Relaxed point defects in Sc2Ru12P7 (P-6)

Each is one defect in a periodic cell, named by the atoms that it adds and removes. Nearby atoms may have rearranged, and its site needn't be the most stable one. Unless it was free, the lattice is the bulk crystal's, which may come from another functional.

One interstitial He atom (HeP14Ru24Sc4), relaxed in r2SCAN with the lattice free:
43
Lattice="0 0.0004 -7.8287 -4.656 -8.0609 0.0004 -4.6545 8.06 -0.0003" pbc="T T T"
Ru -3.911 -5.698 -5.915
Sc -4.664 -2.657 -5.895
Ru -7.672 -1.788 -5.915
Ru -2.406 -0.485 -5.915
P -7.049 0.449 -5.92
Ru -4.832 1.072 -5.896
P -1.506 1.784 -5.921
Ru -3.154 3.393 -5.896
Ru -6.002 3.686 -5.896
P -5.433 5.918 -5.92
He -4.661 -8.026 -5.185
Ru -5.671 -4.786 -3.944
P -3.446 -4.403 -3.936
P -6.785 -2.839 -3.935
Ru -2.317 -2.466 -3.944
Ru -6.003 -0.721 -3.944
P -3.761 -0.73 -3.936
Ru -2.868 1.388 -3.942
Ru -6.711 1.827 -3.942
P -4.663 2.718 -3.931
Ru -4.409 4.937 -3.943
Sc -4.665 -8.032 -3.37
Ru -3.916 -5.766 -1.969
Sc -4.664 -2.657 -1.969
Ru -7.731 -1.749 -1.968
Ru -2.343 -0.455 -1.968
P -7.046 0.448 -1.95
Ru -4.822 1.047 -1.99
P -1.507 1.788 -1.95
Ru -3.137 3.415 -1.99
Ru -6.029 3.688 -1.99
P -5.436 5.913 -1.949
Sc -4.664 -8.031 -0.037
Ru -5.687 -4.78 -0.03
P -3.463 -4.401 0
P -6.774 -2.827 0
Ru -2.315 -2.483 -0.03
Ru -5.989 -0.711 -0.03
P -3.755 -0.746 0
Ru -2.889 1.387 -0.028
Ru -6.702 1.844 -0.028
P -4.663 2.717 -0.033
Ru -4.398 4.92 -0.027
